Relaxed structures from a DFT study of Cr on Ga's site at the As core of the 90° Shockley partial in GaAs (F-43m)

They can include metastable forms and reference structures, such as a clean host or a free molecule. Learned potentials proposed many of the starting structures, and made any amorphous part.

The defect in the dipole's cell (As288CrGa287, charge +1, net moment 2 μB), relaxed in r2SCAN:
576
Lattice="19.6274 -19.6999 0.0151 21.968 19.6999 -0.0305 0 0 16.0337" pbc="T T T"
As 20.429 -16.822 0.012
Ga 22.72 -15.99 0.011
As 15.681 -13.528 0.014
As 22.623 -13.535 0.007
Ga 18.002 -12.706 0.013
As 10.982 -10.248 0.025
As 17.973 -10.246 0.009
Ga 20.293 -9.431 0.005
As 20.33 -6.972 0.004
Ga 29.512 -6.191 0.009
Ga 8.598 -6.118 0.018
Ga 15.706 -6.14 0.001
Ga 22.649 -6.15 -0.001
As 8.506 -3.658 0.017
As 22.774 -3.69 -0.002
As 29.567 -3.733 0.015
Ga 3.808 -2.865 0.012
Ga 18.194 -2.869 0.001
As 18.53 -0.425 0
Ga 1.102 0.421 0.018
As 35.442 2.831 0.01
As 21.144 2.871 -0.004
Ga 16.644 3.747 -0.005
Ga 23.475 3.711 -0.002
Ga 37.755 3.714 -0.008
As 30.599 6.118 0.041
As 16.712 6.181 -0.001
As 23.584 6.165 -0.002
Ga 19.007 6.989 -0.006
Ga 25.913 6.981 0.006
Ga 32.94 6.963 0.006
As 19.026 9.435 -0.003
As 25.949 9.442 -0.001
Ga 14.425 10.217 0.005
Ga 21.322 10.265 -0.009
Ga 28.274 10.262 0.013
As 14.395 12.663 0.034
As 21.282 12.721 -0.015
As 28.249 12.728 -0.006
Ga 23.584 13.546 -0.014
As 23.47 16.002 -0.024
As 3.451 -0.413 0.07
Ga 7.899 0.416 0.064
Ga 30.58 3.637 0.105
Ga 31.881 -3.007 0.193
Ga 13.894 0.616 0.255
As 32.432 -0.618 0.744
Ga 11.633 0.613 1.313
As 34.725 -0.614 1.751
Ga 12.179 -6.055 1.947
As 12.24 -3.57 1.857
Ga 24.314 0.43 1.943
As 10.967 2.932 1.894
Ga 8.703 7.012 1.944
As 16.978 -16.815 2.015
Ga 19.283 -15.982 2.017
As 19.169 -13.531 2.014
As 26.044 -13.503 1.987
Ga 14.472 -12.742 2.02
Ga 21.474 -12.711 2.009
As 14.468 -10.26 2.012
As 21.441 -10.257 2.006
As 28.308 -10.258 1.986
Ga 30.616 -9.508 1.994
Ga 9.818 -9.389 2.034
Ga 16.804 -9.432 2.015
Ga 23.743 -9.431 2.004
As 30.607 -7.081 1.998
As 16.844 -6.963 2.019
As 23.773 -6.979 2.003
As 9.83 -6.897 2.018
Ga 19.182 -6.152 2.01
Ga 26.078 -6.173 1.997
As 5.022 -3.669 2.025
As 19.312 -3.692 2.016
As 26.169 -3.716 2
Ga 35.1 -3.036 2.003
Ga 21.651 -2.858 2.001
Ga 28.471 -2.929 2.016
Ga 14.682 -2.816 1.981
As 28.786 -0.47 1.961
As 21.964 -0.409 1.988
Ga 17.495 0.416 2.025
Ga 39.263 0.432 1.973
As 4.234 2.875 2
As 17.719 2.868 1.999
As 24.636 2.876 1.993
Ga 34.151 3.576 2.017
Ga 20.024 3.699 2.002
Ga 27.007 3.682 2.01
Ga 6.487 3.759 1.96
Ga 13.212 3.82 1.968
As 27.086 6.149 2.009
As 34.101 6.077 2.001
As 13.269 6.237 1.995
As 20.131 6.153 1.999
Ga 15.574 6.986 1.998
Ga 22.438 6.988 2.002
As 15.579 9.424 2.005
As 22.474 9.446 1.998
As 29.463 9.437 2.019
Ga 17.871 10.241 1.997
Ga 24.788 10.274 2.001
As 17.83 12.689 1.993
As 24.762 12.735 1.993
Ga 20.114 13.526 1.988
Ga 27.08 13.569 2.001
As 19.991 15.98 1.972
Ga 22.274 16.818 1.974
As 21.955 19.275 1.984
Ga 32.891 -6.301 2.094
Ga 7.343 -2.798 2.061
As 15.196 -0.402 2.061
Ga 4.637 0.429 2.063
Ga 29.434 6.951 2.051
As 32.85 -3.871 2.225
As 7.024 -0.343 2.2
As 31.704 2.778 2.152
Ga 31.031 0.402 2.47
As 11.755 -0.364 3.648
Ga 11.181 -2.758 3.914
As 38.069 -0.43 3.92
Ga 27.644 0.407 3.915
Ga 35.682 0.414 3.893
Ga 9.857 3.804 3.925
As 9.845 6.232 3.94
As 20.435 -16.822 4.02
Ga 22.725 -15.99 4.02
As 15.675 -13.542 4.019
As 22.616 -13.541 4.014
Ga 17.998 -12.717 4.016
Ga 24.907 -12.719 4.006
As 10.983 -10.262 4.03
As 17.972 -10.258 4.014
As 24.866 -10.274 4.006
Ga 27.162 -9.479 3.995
Ga 13.307 -9.389 4.008
Ga 20.292 -9.439 4.011
As 20.331 -6.982 4.01
As 27.16 -7.046 4.001
As 13.327 -6.899 3.986
Ga 29.47 -6.337 4.004
Ga 22.644 -6.153 4.006
Ga 15.685 -6.111 4.021
Ga 8.672 -6.008 4.028
As 29.458 -3.921 4.003
As 36.236 -3.773 4.022
As 22.764 -3.698 4.005
As 15.783 -3.643 4.03
As 8.695 -3.497 4.029
Ga 3.78 -2.878 4.016
Ga 18.167 -2.851 4.018
Ga 25.078 -2.874 4.002
As 3.441 -0.422 4.018
As 25.345 -0.42 3.979
Ga 1.119 0.425 3.997
Ga 20.868 0.422 4.023
As 28.147 2.832 4.035
As 14.288 2.874 3.955
As 21.155 2.872 4.004
As 35.411 2.857 4.005
As 7.572 2.996 3.987
Ga 16.586 3.684 3.995
Ga 23.487 3.706 4
Ga 37.75 3.7 3.983
As 16.685 6.135 3.997
As 23.596 6.167 4.003
Ga 32.941 6.944 4.015
Ga 12.137 7.015 3.998
Ga 18.984 6.961 3.999
Ga 25.925 6.994 4.008
As 12.13 9.44 4.001
As 19.014 9.412 3.995
As 25.969 9.463 4.004
Ga 14.441 10.187 4.022
Ga 21.31 10.252 3.999
Ga 28.301 10.301 4.015
As 21.273 12.708 3.991
As 28.306 12.786 4.001
Ga 16.69 13.477 4.008
Ga 23.573 13.535 3.992
As 23.449 15.989 3.981
Ga 18.847 16.818 3.976
As 18.516 -0.407 4.07
Ga 14.057 0.408 4.05
Ga 30.567 3.613 4.149
As 30.596 6.099 4.082
As 14.425 12.616 4.053
Ga 31.666 -3.045 4.233
Ga 8.056 0.609 4.274
As 31.148 -0.643 4.785
Ga 10.311 0.604 5.335
As 28.846 -0.625 5.775
As 34.764 -0.489 5.942
Ga 39.242 0.42 5.934
As 10.941 2.923 5.906
As 16.955 -16.825 6.021
Ga 19.267 -15.994 6.023
As 19.159 -13.54 6.024
As 26.043 -13.503 6.023
Ga 14.507 -12.703 6.023
Ga 21.466 -12.721 6.02
As 21.432 -10.266 6.018
As 28.31 -10.262 5.998
As 14.486 -10.235 6.009
Ga 30.613 -9.49 6.023
Ga 9.818 -9.396 6.034
Ga 16.818 -9.423 6.017
Ga 23.734 -9.443 6.008
As 30.605 -7.061 6.029
As 16.857 -6.963 6.011
As 23.758 -6.994 6.011
As 9.829 -6.903 6.03
Ga 19.192 -6.151 6.014
Ga 26.063 -6.205 6.009
Ga 12.175 -6.056 6.009
As 26.131 -3.758 6.015
As 4.995 -3.697 6.013
As 19.323 -3.695 6.011
As 12.229 -3.566 6.003
Ga 28.431 -3.031 5.993
Ga 35.078 -2.954 6.01
Ga 21.661 -2.863 6.014
Ga 7.306 -2.82 6.013
As 21.985 -0.415 6.019
Ga 4.471 0.426 6.048
Ga 24.307 0.44 6.004
As 4.23 2.882 6.011
As 17.697 2.865 6.007
As 24.621 2.884 6.013
Ga 13.232 3.715 5.967
Ga 20.016 3.69 6.003
Ga 26.977 3.703 6.009
Ga 6.495 3.76 6.017
As 20.123 6.148 6.005
As 34.154 6.149 6.018
As 13.257 6.16 5.986
As 27.077 6.163 6.019
Ga 15.56 6.944 6.003
Ga 8.707 7.002 5.961
Ga 22.434 6.979 6.004
As 15.585 9.379 6.012
As 22.468 9.437 6.004
As 29.458 9.448 6.028
Ga 17.874 10.213 6.001
Ga 24.783 10.261 6.006
As 17.848 12.659 5.994
As 24.75 12.721 5.998
Ga 20.121 13.527 5.994
Ga 27.066 13.547 5.997
As 20.005 15.986 5.983
Ga 22.285 16.826 5.987
As 21.97 19.286 5.967
Ga 32.902 -6.306 6.067
Ga 14.642 -2.787 6.055
As 6.76 -0.405 6.096
Ga 17.328 0.423 6.067
Ga 34.231 3.684 6.05
Ga 29.422 6.969 6.059
As 32.87 -3.873 6.153
As 14.932 -0.336 6.194
As 31.905 2.815 6.169
Ga 32.536 0.428 6.492
As 10.191 -0.393 7.653
Ga 10.821 -2.785 7.914
As 25.511 -0.418 7.946
Ga 27.906 0.424 7.911
Ga 35.918 0.378 7.898
Ga 9.87 3.772 7.925
As 20.429 -16.823 8.028
Ga 22.719 -15.992 8.027
As 15.679 -13.533 8.031
As 22.622 -13.536 8.024
Ga 18 -12.709 8.03
Ga 24.904 -12.677 8.015
As 10.982 -10.254 8.042
As 17.972 -10.248 8.026
As 24.88 -10.235 8.014
Ga 13.315 -9.417 8.018
Ga 20.292 -9.432 8.023
Ga 27.185 -9.439 8.001
As 20.33 -6.973 8.023
As 27.206 -6.992 8.012
As 13.355 -6.942 7.993
Ga 22.649 -6.15 8.019
Ga 29.512 -6.207 8.03
Ga 8.597 -6.119 8.034
Ga 15.705 -6.141 8.018
As 36.235 -3.81 7.988
As 8.504 -3.659 8.033
As 15.831 -3.683 8.013
As 22.778 -3.69 8.023
As 29.573 -3.75 8.033
Ga 3.807 -2.865 8.03
Ga 18.193 -2.868 8.018
Ga 25.103 -2.861 8.02
As 18.529 -0.423 8.016
As 38.219 -0.441 7.971
Ga 1.102 0.42 8.036
Ga 20.852 0.425 8.001
As 35.441 2.817 8.033
As 7.624 2.885 7.999
As 21.143 2.872 8.012
As 28.185 2.861 7.992
As 14.355 2.997 8.005
Ga 16.642 3.747 8.011
Ga 23.474 3.711 8.013
Ga 37.752 3.708 8.011
As 9.839 6.202 7.96
As 16.711 6.18 8.015
As 23.582 6.166 8.015
Ga 12.138 6.973 7.988
Ga 19.005 6.989 8.011
Ga 25.911 6.98 8.022
Ga 32.938 6.956 8.023
As 12.135 9.401 7.997
As 19.025 9.435 8.013
As 25.947 9.441 8.016
Ga 14.442 10.164 8.014
Ga 21.32 10.265 8.008
Ga 28.273 10.262 8.029
As 14.431 12.59 8.028
As 21.281 12.721 8.003
As 28.247 12.728 8.011
Ga 16.699 13.449 7.991
Ga 23.583 13.546 8.003
As 23.47 16.002 7.994
Ga 18.85 16.795 7.992
As 3.45 -0.413 8.088
Ga 7.898 0.414 8.08
Ga 30.589 3.606 8.122
As 30.604 6.097 8.059
Ga 31.896 -3.058 8.232
Ga 13.893 0.615 8.271
As 32.417 -0.658 8.783
Ga 11.632 0.611 9.33
As 34.717 -0.651 9.772
As 12.239 -3.57 9.873
As 10.966 2.93 9.912
As 16.981 -16.817 10.032
Ga 19.285 -15.982 10.034
As 19.171 -13.53 10.031
As 26.043 -13.504 10.004
Ga 14.471 -12.745 10.037
Ga 21.476 -12.71 10.026
As 14.468 -10.262 10.029
As 21.445 -10.256 10.024
As 28.307 -10.262 10.001
Ga 30.614 -9.518 10.012
Ga 9.817 -9.39 10.048
Ga 16.803 -9.433 10.032
Ga 23.747 -9.428 10.022
As 30.616 -7.094 10.012
As 16.843 -6.964 10.036
As 23.779 -6.977 10.022
As 9.829 -6.898 10.034
Ga 19.181 -6.152 10.028
Ga 26.087 -6.172 10.016
Ga 12.178 -6.055 9.963
As 5.021 -3.669 10.042
As 19.31 -3.691 10.033
As 26.193 -3.717 10.027
Ga 35.094 -3.083 10.007
Ga 21.649 -2.858 10.019
Ga 28.503 -2.926 10.044
Ga 14.681 -2.816 9.997
As 28.785 -0.468 9.986
As 21.968 -0.409 10
Ga 17.493 0.419 10.042
Ga 24.322 0.43 9.95
Ga 39.266 0.43 9.992
As 4.234 2.875 10.017
As 17.717 2.871 10.018
As 24.637 2.876 10.007
Ga 34.153 3.569 10.037
Ga 20.023 3.701 10.019
Ga 27.01 3.676 10.022
Ga 6.487 3.759 9.977
Ga 13.211 3.817 9.986
As 27.088 6.144 10.021
As 34.1 6.072 10.018
As 13.27 6.233 10.014
As 20.129 6.154 10.017
Ga 8.702 7.008 9.961
Ga 15.577 6.976 10.022
Ga 22.436 6.989 10.019
As 15.584 9.41 10.032
As 22.472 9.447 10.016
As 29.463 9.433 10.033
Ga 17.872 10.236 10.018
Ga 24.786 10.273 10.018
As 17.833 12.683 10.016
As 24.76 12.735 10.011
Ga 20.117 13.523 10.009
Ga 27.078 13.569 10.018
As 20.001 15.977 9.999
Ga 22.281 16.818 9.997
As 21.958 19.275 10.003
Ga 32.927 -6.389 10.062
Ga 7.342 -2.798 10.078
As 15.195 -0.402 10.078
Ga 4.637 0.429 10.079
Ga 29.437 6.946 10.063
As 32.865 -3.995 10.23
As 7.025 -0.343 10.217
As 31.712 2.745 10.179
Ga 31.028 0.363 10.554
As 11.755 -0.364 11.666
Ga 11.18 -2.758 11.931
As 38.067 -0.43 11.937
Ga 27.622 0.42 11.928
Ga 35.679 0.409 11.903
Ga 9.857 3.804 11.942
As 20.439 -16.818 12.037
Ga 22.729 -15.984 12.037
As 15.677 -13.542 12.036
As 22.623 -13.534 12.031
Ga 18 -12.716 12.033
Ga 24.915 -12.707 12.023
As 10.983 -10.259 12.045
As 17.974 -10.257 12.031
As 24.882 -10.258 12.023
Ga 27.181 -9.454 12.01
Ga 13.307 -9.387 12.024
Ga 20.294 -9.438 12.027
As 20.332 -6.981 12.026
As 27.199 -7.012 12.016
As 13.326 -6.897 12.002
Ga 29.514 -6.271 12.01
Ga 22.647 -6.152 12.022
Ga 15.684 -6.11 12.037
Ga 8.672 -6.008 12.044
As 29.598 -3.841 12.024
As 36.229 -3.774 12.043
As 22.768 -3.697 12.02
As 15.78 -3.643 12.046
As 8.695 -3.498 12.046
Ga 3.782 -2.877 12.035
Ga 25.085 -2.877 12.021
Ga 18.164 -2.85 12.033
As 3.444 -0.422 12.035
As 25.332 -0.421 11.992
Ga 1.123 0.428 12.014
Ga 20.869 0.424 12.036
As 14.289 2.874 11.974
As 21.155 2.873 12.019
As 35.415 2.856 12.021
As 7.572 2.997 12.004
Ga 16.586 3.685 12.017
Ga 23.488 3.706 12.014
Ga 37.753 3.7 11.999
As 16.684 6.137 12.025
As 9.846 6.232 11.958
As 23.596 6.167 12.018
Ga 32.942 6.948 12.029
Ga 12.138 7.013 12.016
Ga 18.984 6.961 12.02
Ga 25.926 6.991 12.022
As 12.131 9.438 12.019
As 19.013 9.413 12.019
As 25.969 9.461 12.018
Ga 14.443 10.182 12.048
Ga 21.31 10.252 12.019
Ga 28.301 10.301 12.028
As 21.273 12.707 12.013
As 28.306 12.786 12.016
Ga 16.688 13.475 12.028
Ga 23.573 13.534 12.012
As 23.453 15.989 12.003
Ga 18.842 16.818 11.994
Cr 31.804 -2.849 12.114
As 18.516 -0.406 12.085
Ga 14.057 0.408 12.068
As 28.148 2.838 12.051
As 30.598 6.102 12.094
As 14.425 12.609 12.074
Ga 30.572 3.615 12.161
Ga 8.056 0.61 12.291
As 31.053 -0.635 12.941
Ga 10.312 0.605 13.354
As 28.759 -0.592 13.835
As 34.741 -0.469 13.95
Ga 39.244 0.423 13.947
As 10.941 2.925 13.923
As 16.958 -16.822 14.037
Ga 19.27 -15.992 14.039
As 19.161 -13.538 14.04
As 26.045 -13.499 14.04
Ga 14.513 -12.695 14.039
Ga 21.469 -12.719 14.037
As 21.436 -10.264 14.034
As 28.312 -10.255 14.015
As 14.489 -10.228 14.025
Ga 30.613 -9.48 14.037
Ga 9.819 -9.394 14.049
Ga 16.82 -9.42 14.033
Ga 23.738 -9.44 14.024
As 16.858 -6.96 14.027
As 23.764 -6.992 14.026
As 30.605 -7.048 14.042
As 9.829 -6.902 14.046
Ga 19.192 -6.15 14.029
Ga 26.07 -6.203 14.022
Ga 12.176 -6.055 14.025
As 26.149 -3.762 14.024
As 4.998 -3.697 14.031
As 19.32 -3.695 14.025
As 12.229 -3.565 14.02
Ga 28.45 -3.018 13.996
Ga 21.658 -2.863 14.026
Ga 35.04 -2.938 14.01
Ga 7.308 -2.82 14.031
As 21.979 -0.415 14.034
Ga 24.297 0.443 14.019
As 4.231 2.885 14.028
As 17.699 2.864 14.025
As 24.62 2.886 14.028
Ga 13.233 3.717 13.985
Ga 20.018 3.689 14.021
Ga 26.975 3.706 14.027
Ga 6.496 3.762 14.034
As 20.125 6.147 14.023
As 13.258 6.163 14.004
As 27.077 6.166 14.035
As 34.16 6.166 14.033
Ga 8.709 7.007 13.977
Ga 15.557 6.955 14.03
Ga 22.437 6.978 14.021
As 15.578 9.396 14.048
As 22.471 9.436 14.021
As 29.458 9.453 14.041
Ga 17.871 10.219 14.023
Ga 24.785 10.26 14.022
As 17.841 12.664 14.02
As 24.752 12.719 14.015
Ga 20.117 13.529 14.014
Ga 27.068 13.547 14.014
As 20 15.988 14.001
Ga 22.283 16.829 14.005
As 21.971 19.288 13.982
Ga 32.889 -6.264 14.066
As 32.794 -3.818 14.114
Ga 14.642 -2.786 14.072
As 6.762 -0.404 14.114
Ga 4.473 0.428 14.065
Ga 17.331 0.422 14.085
Ga 34.24 3.707 14.063
Ga 29.421 6.976 14.071
As 14.934 -0.336 14.211
As 31.911 2.864 14.189
Ga 32.523 0.489 14.517
As 10.191 -0.393 15.671
Ga 10.822 -2.784 15.932
Ga 35.918 0.395 15.899
Ga 9.872 3.776 15.942
Ga 24.905 -12.675 16.032
As 24.882 -10.233 16.031
Ga 13.316 -9.414 16.034
Ga 27.187 -9.434 16.02
As 27.209 -6.987 16.03
As 13.356 -6.94 16.009
As 36.201 -3.791 16.001
As 15.832 -3.683 16.03
Ga 25.096 -2.863 16.023
As 25.484 -0.415 15.97
As 38.215 -0.433 15.982
Ga 20.852 0.424 16.02
Ga 27.86 0.441 15.95
As 7.626 2.888 16.016
As 28.178 2.874 16.016
As 14.356 2.998 16.023
As 9.84 6.208 15.976
Ga 12.139 6.982 16.004
As 12.133 9.413 16.012
Ga 16.684 13.467 16.01
Ga 18.829 16.803 15.998
